Relaxed structures from a DFT study of interstitial H at the Σ5 (310)[001] symmetric tilt grain boundary in CsCl-type NiAl

They can include metastable forms and reference structures, such as a clean host or a free molecule. Learned potentials proposed many of the starting structures, and made any amorphous part.

A periodic cell (Al84HNi84), relaxed in r2SCAN with the first 24 atoms held:
169
Lattice="8.5913 0 0 0 9.056 0 0 0 26.1439" pbc="T T T"
Ni 0 1.01 0
Ni 2.864 1.01 0
Ni 5.728 1.01 0
Al 1.432 5.395 0
Al 4.296 5.395 0
Al 7.159 5.395 0
Ni 0 7.196 1.179
Ni 2.864 7.196 1.179
Ni 5.728 7.196 1.179
Al 1.432 2.71 1.275
Al 4.296 2.71 1.275
Al 7.159 2.71 1.275
Al 1.432 0.002 1.853
Al 4.296 0.002 1.853
Al 7.159 0.002 1.853
Al 1.432 0.002 24.291
Al 4.296 0.002 24.291
Al 7.159 0.002 24.291
Al 1.432 2.71 24.869
Al 4.296 2.71 24.869
Al 7.159 2.71 24.869
Ni 0 7.196 24.965
Ni 2.864 7.196 24.965
Ni 5.728 7.196 24.965
Ni 0 4.571 2.007
Ni 2.864 4.571 2.007
Ni 5.727 4.571 2.007
Al 1.433 6.34 2.911
Al 4.296 6.34 2.912
Al 7.159 6.34 2.912
Ni 0 1.767 2.965
Ni 2.864 1.767 2.966
Ni 5.727 1.767 2.966
Ni 0.001 8.172 3.734
Ni 2.865 8.173 3.735
Ni 5.729 8.173 3.735
Al 1.433 3.62 3.848
Al 4.296 3.62 3.849
Al 7.16 3.62 3.848
Al 1.432 0.889 4.734
Al 4.296 0.89 4.734
Al 7.161 0.889 4.734
Ni 0.002 5.439 4.722
Ni 2.864 5.439 4.723
Ni 5.729 5.439 4.723
Al 1.433 7.264 5.586
Al 4.297 7.264 5.586
Al 7.161 7.264 5.586
Ni 0.002 2.694 5.672
Ni 2.863 2.695 5.672
Ni 5.732 2.695 5.672
Al 1.433 4.524 6.53
Al 4.297 4.524 6.529
Al 7.162 4.524 6.53
Ni 0.002 9.05 6.529
Ni 2.863 9.052 6.528
Ni 5.731 9.052 6.528
Ni 0.002 6.353 7.388
Ni 2.863 6.351 7.388
Ni 5.731 6.351 7.388
Al 1.432 1.783 7.476
Al 4.297 1.786 7.467
Al 7.163 1.783 7.476
Ni 0.002 3.611 8.338
Ni 2.865 3.61 8.338
Ni 5.73 3.61 8.338
Al 1.434 8.16 8.328
Al 4.298 8.157 8.32
Al 7.163 8.16 8.328
Al 1.433 5.428 9.217
Al 4.298 5.423 9.213
Al 7.164 5.428 9.217
Ni 0.002 0.879 9.339
Ni 2.88 0.88 9.318
Ni 5.715 0.88 9.318
Al 1.442 2.712 10.146
Al 4.298 2.713 10.148
Al 7.155 2.712 10.146
Ni 0.004 7.282 10.105
Ni 2.877 7.269 10.088
Ni 5.722 7.269 10.088
Ni 0.004 4.478 11.065
Ni 2.869 4.478 11.062
Ni 5.729 4.478 11.062
Al 1.463 9.038 11.17
Al 4.298 9.044 11.212
Al 7.134 9.038 11.17
Al 1.441 6.344 11.796
Al 4.3 6.341 11.798
Al 7.158 6.344 11.796
Ni 0.003 1.851 11.87
Ni 2.874 1.855 11.888
Ni 5.722 1.855 11.888
H 0.005 0.718 13.078
Al 1.437 3.655 13.073
Al 4.3 3.657 13.073
Al 7.163 3.655 13.073
Ni 2.87 8.047 13.073
Ni 5.73 8.047 13.073
Ni 0.004 8.06 13.071
Ni 0.005 1.854 14.28
Ni 2.876 1.855 14.261
Ni 5.724 1.855 14.261
Al 4.301 6.342 14.349
Al 1.442 6.344 14.35
Al 7.159 6.345 14.35
Al 4.3 9.044 14.934
Al 1.465 9.038 14.975
Al 7.135 9.038 14.975
Ni 0.005 4.479 15.081
Ni 2.871 4.478 15.084
Ni 5.73 4.478 15.084
Al 1.444 2.713 16.002
Al 4.3 2.713 15.999
Al 7.156 2.713 16.002
Ni 0.005 7.282 16.042
Ni 2.877 7.269 16.059
Ni 5.723 7.268 16.06
Ni 0.004 0.878 16.807
Ni 2.881 0.879 16.829
Ni 5.717 0.879 16.829
Al 1.434 5.428 16.93
Al 4.299 5.423 16.933
Al 7.165 5.428 16.93
Ni 0.004 3.612 17.809
Ni 2.867 3.611 17.809
Ni 5.731 3.611 17.809
Al 1.435 8.159 17.818
Al 4.299 8.156 17.826
Al 7.164 8.159 17.818
Al 1.433 1.783 18.669
Al 4.299 1.787 18.678
Al 7.165 1.783 18.669
Ni 0.003 6.352 18.759
Ni 2.864 6.351 18.758
Ni 5.733 6.351 18.758
Al 1.433 4.524 19.615
Al 4.298 4.524 19.616
Al 7.163 4.524 19.616
Ni 0.002 9.05 19.617
Ni 2.865 9.052 19.618
Ni 5.732 9.052 19.617
Ni 0.002 2.695 20.472
Ni 2.863 2.696 20.472
Ni 5.732 2.696 20.472
Al 1.433 7.264 20.56
Al 4.298 7.263 20.559
Al 7.161 7.264 20.56
Al 1.432 0.89 21.411
Al 4.297 0.891 21.411
Al 7.161 0.89 21.411
Ni 0.002 5.439 21.423
Ni 2.865 5.439 21.421
Ni 5.729 5.439 21.421
Al 1.433 3.621 22.296
Al 4.297 3.62 22.295
Al 7.161 3.621 22.296
Ni 0.001 8.173 22.41
Ni 2.865 8.173 22.409
Ni 5.729 8.173 22.409
Ni 0 1.768 23.177
Ni 2.864 1.768 23.177
Ni 5.728 1.769 23.177
Al 1.433 6.34 23.233
Al 4.296 6.34 23.232
Al 7.16 6.34 23.233
Ni 0.001 4.571 24.137
Ni 2.865 4.571 24.137
Ni 5.727 4.571 24.137

A periodic cell (Al84HNi84), relaxed in r2SCAN with the first 24 atoms held:
169
Lattice="8.5913 0 0 0 9.056 0 0 0 26.1439" pbc="T T T"
Ni 0 1.01 0
Ni 2.864 1.01 0
Ni 5.728 1.01 0
Al 1.432 5.395 0
Al 4.296 5.395 0
Al 7.159 5.395 0
Ni 0 7.196 1.179
Ni 2.864 7.196 1.179
Ni 5.728 7.196 1.179
Al 1.432 2.71 1.275
Al 4.296 2.71 1.275
Al 7.159 2.71 1.275
Al 1.432 0.002 1.853
Al 4.296 0.002 1.853
Al 7.159 0.002 1.853
Al 1.432 0.002 24.291
Al 4.296 0.002 24.291
Al 7.159 0.002 24.291
Al 1.432 2.71 24.869
Al 4.296 2.71 24.869
Al 7.159 2.71 24.869
Ni 0 7.196 24.965
Ni 2.864 7.196 24.965
Ni 5.728 7.196 24.965
Ni 0 4.57 2.008
Ni 2.864 4.57 2.008
Ni 5.728 4.57 2.008
Al 1.432 6.339 2.912
Al 4.296 6.34 2.912
Al 7.16 6.34 2.912
Ni 0 1.767 2.967
Ni 2.864 1.767 2.967
Ni 5.727 1.767 2.967
Ni 0.002 8.172 3.735
Ni 2.865 8.172 3.735
Ni 5.729 8.172 3.735
Al 1.433 3.619 3.85
Al 4.297 3.619 3.85
Al 7.16 3.619 3.85
Al 1.433 0.889 4.735
Al 4.296 0.889 4.735
Al 7.16 0.889 4.735
Ni 0.001 5.439 4.724
Ni 2.866 5.439 4.724
Ni 5.729 5.438 4.722
Al 1.433 7.263 5.587
Al 4.298 7.264 5.586
Al 7.16 7.264 5.586
Ni 0.001 2.693 5.676
Ni 2.866 2.693 5.675
Ni 5.729 2.692 5.676
Al 1.434 4.523 6.532
Al 4.3 4.523 6.531
Al 7.159 4.523 6.531
Ni 0.002 9.049 6.527
Ni 2.865 9.049 6.527
Ni 5.729 9.052 6.53
Ni 2.869 6.353 7.389
Ni 5.729 6.355 7.388
Ni 8.59 6.353 7.389
Al 1.434 1.782 7.476
Al 4.298 1.781 7.48
Al 7.162 1.781 7.48
Ni 2.872 3.612 8.336
Ni 5.73 3.606 8.344
Ni 8.587 3.612 8.336
Al 1.435 8.158 8.327
Al 4.3 8.162 8.328
Al 7.161 8.162 8.328
Al 1.435 5.428 9.211
Al 4.303 5.424 9.217
Al 7.158 5.424 9.217
Ni 0.003 0.877 9.337
Ni 2.866 0.877 9.337
Ni 5.73 0.877 9.336
Al 1.435 2.721 10.125
Ni 2.878 7.266 10.09
Ni 5.731 7.28 10.099
Ni 8.585 7.266 10.09
Al 4.297 2.708 10.159
Al 7.164 2.708 10.159
Ni 0.009 4.48 11.064
Ni 2.862 4.48 11.063
Ni 5.731 4.471 11.068
Al 1.435 9.01 11.172
Al 4.298 9.046 11.213
Al 7.164 9.046 11.213
Al 4.304 6.338 11.797
Al 7.16 6.338 11.797
Al 1.436 6.353 11.791
Ni 0.045 1.846 11.888
Ni 2.825 1.846 11.888
Ni 5.73 1.849 11.895
H 1.436 1.747 13.077
Al 4.297 3.649 13.074
Al 7.167 3.648 13.074
Al 1.437 3.773 13.074
Ni 0 8.032 13.071
Ni 2.873 8.031 13.072
Ni 5.732 8.046 13.072
Ni 0.047 1.849 14.26
Ni 2.826 1.848 14.26
Ni 5.732 1.85 14.253
Al 4.304 6.338 14.349
Al 7.16 6.338 14.349
Al 1.437 6.354 14.355
Al 4.298 9.046 14.932
Al 7.165 9.047 14.932
Al 1.436 9.01 14.973
Ni 0.01 4.481 15.084
Ni 2.863 4.481 15.084
Ni 5.732 4.472 15.079
Al 1.436 2.723 16.023
Al 4.298 2.708 15.987
Al 7.165 2.708 15.988
Ni 5.732 7.279 16.048
Ni 2.879 7.266 16.057
Ni 8.585 7.266 16.057
Ni 0.004 0.877 16.809
Ni 2.867 0.877 16.809
Ni 5.731 0.877 16.81
Al 1.435 5.429 16.935
Al 4.304 5.425 16.93
Al 7.158 5.425 16.93
Ni 2.873 3.613 17.811
Ni 5.731 3.607 17.803
Ni 8.588 3.613 17.811
Al 1.435 8.158 17.818
Al 4.3 8.161 17.817
Al 7.162 8.161 17.817
Al 1.435 1.782 18.669
Al 4.298 1.782 18.665
Al 7.163 1.782 18.665
Ni 0 6.353 18.758
Ni 2.869 6.353 18.758
Ni 5.73 6.355 18.758
Al 1.434 4.524 19.614
Al 4.301 4.524 19.614
Al 7.159 4.524 19.614
Ni 0.003 9.05 19.618
Ni 2.866 9.05 19.618
Ni 5.73 9.052 19.614
Ni 0.001 2.694 20.468
Ni 2.867 2.694 20.468
Ni 5.729 2.693 20.467
Al 1.434 7.263 20.558
Al 4.298 7.264 20.559
Al 7.161 7.264 20.559
Al 1.433 0.89 21.41
Al 4.297 0.89 21.409
Al 7.16 0.89 21.409
Ni 0.001 5.439 21.42
Ni 2.866 5.439 21.42
Ni 5.729 5.439 21.422
Al 1.433 3.62 22.294
Al 4.297 3.62 22.294
Al 7.16 3.62 22.294
Ni 0.001 8.173 22.409
Ni 2.864 8.173 22.409
Ni 5.728 8.173 22.409
Ni 0 1.769 23.176
Ni 2.864 1.768 23.176
Ni 5.728 1.768 23.176
Al 1.432 6.34 23.232
Al 4.296 6.34 23.232
Al 7.16 6.34 23.232
Ni 0 4.571 24.137
Ni 2.864 4.571 24.137
Ni 5.728 4.571 24.136

A periodic cell (Al84HNi84), relaxed in r2SCAN with the first 24 atoms held:
169
Lattice="8.5913 0 0 0 9.056 0 0 0 26.1439" pbc="T T T"
Ni 0 1.01 0
Ni 2.864 1.01 0
Ni 5.728 1.01 0
Al 1.432 5.395 0
Al 4.296 5.395 0
Al 7.159 5.395 0
Ni 0 7.196 1.179
Ni 2.864 7.196 1.179
Ni 5.728 7.196 1.179
Al 1.432 2.71 1.275
Al 4.296 2.71 1.275
Al 7.159 2.71 1.275
Al 1.432 0.002 1.853
Al 4.296 0.002 1.853
Al 7.159 0.002 1.853
Al 1.432 0.002 24.291
Al 4.296 0.002 24.291
Al 7.159 0.002 24.291
Al 1.432 2.71 24.869
Al 4.296 2.71 24.869
Al 7.159 2.71 24.869
Ni 0 7.196 24.965
Ni 2.864 7.196 24.965
Ni 5.728 7.196 24.965
Ni 0 4.571 2.007
Ni 2.864 4.571 2.007
Ni 5.727 4.571 2.006
Al 1.432 6.34 2.912
Al 4.296 6.34 2.912
Al 7.16 6.34 2.912
Ni 0 1.767 2.965
Ni 2.863 1.767 2.965
Ni 5.727 1.768 2.965
Ni 0.001 8.173 3.735
Ni 2.865 8.173 3.735
Ni 5.729 8.172 3.734
Al 1.433 3.621 3.848
Al 4.296 3.621 3.847
Al 7.16 3.621 3.847
Al 1.432 0.889 4.734
Al 4.296 0.89 4.732
Al 7.16 0.89 4.732
Ni 0.002 5.439 4.724
Ni 2.865 5.439 4.724
Ni 5.729 5.439 4.722
Al 1.433 7.265 5.586
Al 4.297 7.263 5.585
Al 7.161 7.263 5.585
Ni 0.002 2.696 5.671
Ni 2.865 2.696 5.671
Ni 5.729 2.697 5.668
Al 1.433 4.523 6.532
Al 4.297 4.524 6.531
Al 7.162 4.524 6.531
Ni 5.729 9.05 6.525
Ni 0 9.053 6.527
Ni 2.867 9.053 6.527
Ni 0.002 6.351 7.389
Ni 2.866 6.351 7.388
Ni 5.729 6.351 7.388
Al 1.434 1.785 7.472
Al 4.302 1.787 7.467
Al 7.157 1.787 7.467
Ni 0.001 3.607 8.343
Ni 2.867 3.607 8.343
Ni 5.729 3.613 8.338
Al 1.435 8.159 8.318
Al 4.301 8.157 8.325
Al 7.16 8.157 8.325
Al 1.435 5.424 9.213
Al 4.3 5.428 9.216
Al 7.16 5.428 9.216
Ni 2.884 0.887 9.309
Ni 5.73 0.879 9.321
Ni 8.575 0.887 9.309
Ni 0.003 7.274 10.094
Ni 2.867 7.274 10.094
Ni 5.731 7.28 10.101
Al 1.435 2.708 10.156
Al 4.305 2.711 10.15
Al 7.156 2.711 10.151
Ni 2.873 4.477 11.058
Ni 5.731 4.479 11.063
Ni 8.589 4.477 11.058
Al 1.435 9.054 11.093
Al 4.304 9.046 11.197
Al 7.157 9.046 11.197
Al 1.436 6.321 11.79
Al 4.298 6.343 11.797
Al 7.165 6.343 11.797
Ni 2.878 1.852 11.884
Ni 5.73 1.852 11.892
Ni 8.582 1.852 11.884
Al 1.436 3.643 13.073
Al 4.3 3.655 13.073
Al 7.165 3.655 13.073
Ni 5.732 8.039 13.072
Ni 0.042 8.086 13.072
Ni 2.832 8.086 13.073
H 1.437 8.93 13.073
Ni 2.881 1.851 14.264
Ni 5.732 1.852 14.256
Ni 8.584 1.851 14.264
Al 4.299 6.343 14.349
Al 7.166 6.343 14.349
Al 1.437 6.32 14.356
Al 4.306 9.045 14.949
Al 7.159 9.045 14.949
Ni 2.875 4.476 15.088
Ni 5.732 4.478 15.083
Ni 8.59 4.476 15.089
Al 1.436 9.053 15.054
Al 1.436 2.707 15.992
Al 4.306 2.711 15.997
Al 7.157 2.711 15.997
Ni 5.732 7.277 16.047
Ni 0.005 7.272 16.053
Ni 2.868 7.272 16.053
Ni 2.886 0.886 16.838
Ni 5.732 0.878 16.826
Ni 8.577 0.886 16.838
Al 1.436 5.424 16.933
Al 4.301 5.427 16.931
Al 7.162 5.427 16.931
Ni 0.002 3.607 17.804
Ni 2.869 3.607 17.804
Ni 5.731 3.613 17.809
Al 1.435 8.158 17.827
Al 4.301 8.155 17.821
Al 7.161 8.155 17.821
Al 1.435 1.785 18.673
Al 4.303 1.787 18.678
Al 7.158 1.787 18.678
Ni 0.003 6.35 18.758
Ni 5.73 6.35 18.758
Ni 2.867 6.35 18.758
Al 1.435 4.522 19.613
Al 4.297 4.523 19.615
Al 7.163 4.524 19.615
Ni 5.73 9.049 19.62
Ni 0.001 9.052 19.618
Ni 2.868 9.052 19.618
Ni 0.003 2.697 20.473
Ni 2.865 2.696 20.473
Ni 5.73 2.698 20.476
Al 1.434 7.264 20.559
Al 4.298 7.263 20.56
Al 7.161 7.263 20.56
Al 1.433 0.89 21.411
Al 4.297 0.89 21.412
Al 7.16 0.89 21.412
Ni 0.002 5.439 21.42
Ni 2.865 5.439 21.42
Ni 5.729 5.438 21.422
Al 1.433 3.621 22.297
Al 4.296 3.621 22.297
Al 7.161 3.621 22.297
Ni 0.001 8.173 22.409
Ni 2.865 8.173 22.409
Ni 5.729 8.172 22.409
Ni 0 1.768 23.178
Ni 2.864 1.768 23.178
Ni 5.728 1.769 23.178
Al 1.432 6.34 23.232
Al 4.296 6.34 23.232
Al 7.16 6.34 23.232
Ni 0.001 4.571 24.138
Ni 2.864 4.571 24.138
Ni 5.728 4.572 24.138

A periodic cell (Al84HNi84), relaxed in r2SCAN with the first 24 atoms held:
169
Lattice="8.5913 0 0 0 9.056 0 0 0 26.1439" pbc="T T T"
Ni 0 1.01 0
Ni 2.864 1.01 0
Ni 5.728 1.01 0
Al 1.432 5.395 0
Al 4.296 5.395 0
Al 7.159 5.395 0
Ni 0 7.196 1.179
Ni 2.864 7.196 1.179
Ni 5.728 7.196 1.179
Al 1.432 2.71 1.275
Al 4.296 2.71 1.275
Al 7.159 2.71 1.275
Al 1.432 0.002 1.853
Al 4.296 0.002 1.853
Al 7.159 0.002 1.853
Al 1.432 0.002 24.291
Al 4.296 0.002 24.291
Al 7.159 0.002 24.291
Al 1.432 2.71 24.869
Al 4.296 2.71 24.869
Al 7.159 2.71 24.869
Ni 0 7.196 24.965
Ni 2.864 7.196 24.965
Ni 5.728 7.196 24.965
Ni 0 4.57 2.008
Ni 2.864 4.57 2.008
Ni 5.728 4.571 2.008
Al 1.432 6.339 2.913
Al 4.296 6.34 2.914
Al 7.16 6.339 2.913
Ni 0 1.767 2.966
Ni 2.864 1.767 2.967
Ni 5.727 1.767 2.967
Ni 0.001 8.172 3.735
Ni 2.865 8.172 3.735
Ni 5.729 8.172 3.736
Al 1.432 3.619 3.851
Al 4.296 3.62 3.85
Al 7.161 3.619 3.851
Al 1.433 0.889 4.736
Al 4.296 0.888 4.736
Al 7.16 0.889 4.736
Ni 0.002 5.438 4.726
Ni 2.865 5.438 4.725
Ni 5.729 5.438 4.725
Al 1.434 7.264 5.587
Al 4.297 7.263 5.588
Al 7.161 7.264 5.587
Ni 0.002 2.694 5.678
Ni 2.866 2.694 5.675
Ni 5.729 2.694 5.675
Al 1.433 4.523 6.535
Al 4.298 4.524 6.534
Al 7.162 4.523 6.535
Ni 0.002 9.052 6.531
Ni 2.866 9.052 6.532
Ni 5.729 9.052 6.532
Ni 0.002 6.354 7.389
Ni 2.865 6.352 7.392
Ni 5.73 6.352 7.392
Al 1.434 1.783 7.479
Al 4.298 1.783 7.478
Al 7.162 1.783 7.479
Ni 0.002 3.608 8.348
Ni 2.867 3.609 8.344
Ni 5.729 3.608 8.344
Al 1.435 8.16 8.328
Al 4.299 8.157 8.328
Al 7.163 8.16 8.328
Al 1.436 5.427 9.216
Al 4.299 5.426 9.22
Al 7.161 5.427 9.216
Ni 0.003 0.876 9.334
Ni 2.867 0.875 9.328
Ni 5.729 0.876 9.328
Ni 0.004 7.278 10.094
Ni 2.866 7.277 10.097
Ni 5.733 7.278 10.097
Al 1.44 2.704 10.156
Al 4.299 2.712 10.152
Al 7.157 2.704 10.156
Ni 0.004 4.476 11.039
Ni 2.865 4.479 11.075
Ni 5.735 4.479 11.076
Al 1.433 9.046 11.211
Al 4.299 9.035 11.197
Al 7.165 9.046 11.211
Al 1.437 6.347 11.794
Al 4.3 6.343 11.796
Al 7.163 6.348 11.794
Ni 2.885 1.835 11.888
Ni 5.712 1.836 11.888
Ni 0.004 1.854 11.891
Al 1.462 3.603 13.058
Al 7.138 3.601 13.057
Al 4.3 3.658 13.077
Ni 0.005 8.044 13.087
Ni 2.874 8.049 13.065
Ni 5.726 8.049 13.065
H 8.587 4.989 13.63
Ni 0.005 1.83 14.251
Ni 2.881 1.846 14.252
Ni 5.719 1.846 14.252
Al 4.3 6.344 14.351
Al 1.463 6.368 14.36
Al 7.138 6.369 14.361
Al 4.3 9.042 14.937
Al 1.442 9.051 14.941
Al 7.158 9.051 14.941
Ni 0.004 4.488 15.066
Ni 2.881 4.477 15.081
Ni 5.718 4.477 15.083
Al 1.441 2.704 15.981
Al 4.3 2.707 15.994
Al 7.158 2.704 15.981
Ni 0.005 7.294 16.045
Ni 2.879 7.285 16.062
Ni 5.721 7.284 16.063
Ni 0.004 0.88 16.815
Ni 2.87 0.877 16.818
Ni 5.728 0.877 16.818
Al 1.44 5.436 16.929
Al 4.299 5.428 16.932
Al 7.158 5.436 16.929
Ni 0.003 3.616 17.773
Ni 2.866 3.609 17.8
Ni 5.731 3.609 17.8
Al 1.434 8.163 17.819
Al 4.299 8.164 17.829
Al 7.164 8.163 17.819
Al 1.432 1.79 18.664
Al 4.299 1.787 18.669
Al 7.165 1.79 18.664
Ni 0.003 6.357 18.754
Ni 2.865 6.356 18.759
Ni 5.731 6.356 18.758
Ni 0.002 0.002 19.615
Ni 2.863 0.001 19.617
Ni 5.733 0.001 19.617
Al 1.43 4.524 19.605
Al 4.298 4.524 19.61
Al 7.165 4.524 19.605
Ni 0.002 2.696 20.47
Ni 2.863 2.698 20.467
Ni 5.732 2.698 20.467
Al 1.432 7.266 20.558
Al 4.298 7.267 20.559
Al 7.163 7.266 20.558
Al 1.432 0.893 21.41
Al 4.297 0.893 21.409
Al 7.161 0.893 21.41
Ni 0.001 5.438 21.417
Ni 2.863 5.439 21.416
Ni 5.731 5.439 21.416
Al 1.433 3.621 22.293
Al 4.297 3.622 22.292
Al 7.161 3.621 22.293
Ni 0.001 8.175 22.409
Ni 2.865 8.175 22.408
Ni 5.728 8.175 22.408
Ni 0 1.768 23.18
Ni 2.864 1.77 23.176
Ni 5.728 1.77 23.176
Al 1.432 6.341 23.23
Al 4.296 6.34 23.23
Al 7.16 6.34 23.23
Ni 0 4.571 24.136
Ni 2.864 4.571 24.135
Ni 5.728 4.571 24.135

A periodic cell (Al84HNi84), relaxed in r2SCAN with the first 24 atoms held:
169
Lattice="8.5913 0 0 0 9.056 0 0 0 26.1439" pbc="T T T"
Ni 0 1.01 0
Ni 2.864 1.01 0
Ni 5.728 1.01 0
Al 1.432 5.395 0
Al 4.296 5.395 0
Al 7.159 5.395 0
Ni 0 7.196 1.179
Ni 2.864 7.196 1.179
Ni 5.728 7.196 1.179
Al 1.432 2.71 1.275
Al 4.296 2.71 1.275
Al 7.159 2.71 1.275
Al 1.432 0.002 1.853
Al 4.296 0.002 1.853
Al 7.159 0.002 1.853
Al 1.432 0.002 24.291
Al 4.296 0.002 24.291
Al 7.159 0.002 24.291
Al 1.432 2.71 24.869
Al 4.296 2.71 24.869
Al 7.159 2.71 24.869
Ni 0 7.196 24.965
Ni 2.864 7.196 24.965
Ni 5.728 7.196 24.965
Ni 0 4.573 2.008
Ni 2.864 4.573 2.008
Ni 5.727 4.573 2.008
Al 1.432 6.345 2.914
Al 4.296 6.345 2.914
Al 7.16 6.344 2.914
Ni 0 1.772 2.964
Ni 2.863 1.772 2.964
Ni 5.727 1.774 2.966
Ni 0.001 8.181 3.734
Ni 2.865 8.181 3.734
Ni 5.729 8.181 3.733
Al 1.433 3.628 3.85
Al 4.296 3.628 3.85
Al 7.161 3.628 3.85
Al 1.433 0.901 4.735
Al 4.296 0.902 4.734
Al 7.16 0.902 4.734
Ni 0.001 5.449 4.726
Ni 2.865 5.449 4.726
Ni 5.729 5.447 4.725
Al 1.433 7.28 5.586
Al 4.298 7.279 5.583
Al 7.16 7.279 5.583
Ni 0.003 2.707 5.674
Ni 2.864 2.707 5.674
Ni 5.729 2.709 5.676
Ni 0 0.016 6.529
Ni 2.867 0.016 6.529
Ni 5.729 0.017 6.525
Al 1.434 4.54 6.536
Al 4.296 4.538 6.537
Al 7.163 4.538 6.537
Ni 2.871 6.378 7.384
Ni 5.729 6.371 7.386
Ni 8.587 6.378 7.384
Al 1.434 1.803 7.481
Al 4.298 1.807 7.48
Al 7.16 1.807 7.48
Ni 5.729 3.632 8.348
Al 1.435 8.187 8.325
Al 4.307 8.182 8.321
Al 7.154 8.182 8.321
Ni 0.006 3.634 8.357
Ni 2.862 3.634 8.357
Al 1.435 5.473 9.195
Al 4.302 5.454 9.218
Al 7.158 5.454 9.218
Ni 2.882 0.894 9.331
Ni 5.729 0.9 9.338
Ni 8.577 0.894 9.331
Al 1.435 2.704 10.144
Ni 2.882 7.315 10.084
Ni 5.731 7.307 10.104
Ni 8.581 7.315 10.084
Al 4.301 2.736 10.159
Al 7.159 2.736 10.159
Ni 0.001 4.512 11.064
Ni 2.87 4.512 11.065
Ni 5.731 4.506 11.074
Al 4.303 0.013 11.23
Al 7.158 0.012 11.23
Al 1.435 0.054 11.206
H 1.435 4.715 11.85
Al 4.3 6.371 11.801
Al 7.163 6.371 11.801
Al 1.436 6.522 11.78
Ni 2.879 1.879 11.895
Ni 5.73 1.88 11.896
Ni 8.582 1.879 11.895
Al 4.303 3.649 13.088
Al 7.161 3.649 13.088
Ni 5.732 8.035 13.09
Ni 2.874 8.056 13.102
Ni 8.59 8.056 13.102
Al 1.437 3.475 13.229
Ni 2.91 1.777 14.267
Ni 5.732 1.81 14.258
Ni 8.555 1.777 14.267
Al 1.437 6.32 14.357
Al 4.296 6.312 14.355
Al 7.169 6.312 14.355
Al 1.436 9.014 14.972
Al 4.316 8.998 14.975
Al 7.149 8.998 14.975
Ni 0.013 4.446 15.09
Ni 2.861 4.447 15.09
Ni 5.732 4.451 15.092
Al 1.437 2.659 15.997
Al 4.305 2.681 16
Al 7.158 2.681 16
Ni 0.004 7.245 16.067
Ni 2.869 7.246 16.067
Ni 5.732 7.234 16.067
Ni 2.876 0.85 16.832
Ni 5.731 0.852 16.837
Ni 8.587 0.85 16.832
Al 1.436 5.4 16.937
Al 4.298 5.398 16.938
Al 7.165 5.398 16.938
Ni 0.006 3.583 17.802
Ni 2.865 3.583 17.802
Ni 5.731 3.585 17.811
Al 1.436 8.137 17.827
Al 4.301 8.132 17.829
Al 7.161 8.133 17.83
Al 1.435 1.763 18.675
Al 4.298 1.765 18.678
Al 7.163 1.765 18.678
Ni 0.004 6.332 18.764
Ni 2.865 6.332 18.764
Ni 5.73 6.328 18.765
Al 1.434 4.504 19.615
Al 4.296 4.504 19.616
Al 7.164 4.504 19.616
Ni 0.002 9.034 19.622
Ni 2.867 9.034 19.622
Ni 5.73 9.034 19.623
Ni 0.003 2.68 20.474
Ni 2.865 2.68 20.474
Ni 5.73 2.681 20.475
Al 1.434 7.25 20.563
Al 4.297 7.249 20.563
Al 7.161 7.249 20.563
Al 1.433 0.878 21.414
Al 4.297 0.879 21.414
Al 7.161 0.879 21.414
Ni 0.002 5.427 21.422
Ni 2.865 5.427 21.422
Ni 5.729 5.427 21.421
Al 1.433 3.612 22.297
Al 4.296 3.612 22.297
Al 7.161 3.612 22.296
Ni 0.001 8.165 22.411
Ni 2.865 8.165 22.411
Ni 5.729 8.165 22.41
Ni 0 1.763 23.179
Ni 2.864 1.763 23.179
Ni 5.728 1.764 23.178
Al 1.432 6.334 23.234
Al 4.296 6.334 23.233
Al 7.16 6.334 23.233
Ni 0 4.568 24.138
Ni 2.864 4.568 24.138
Ni 5.728 4.568 24.137
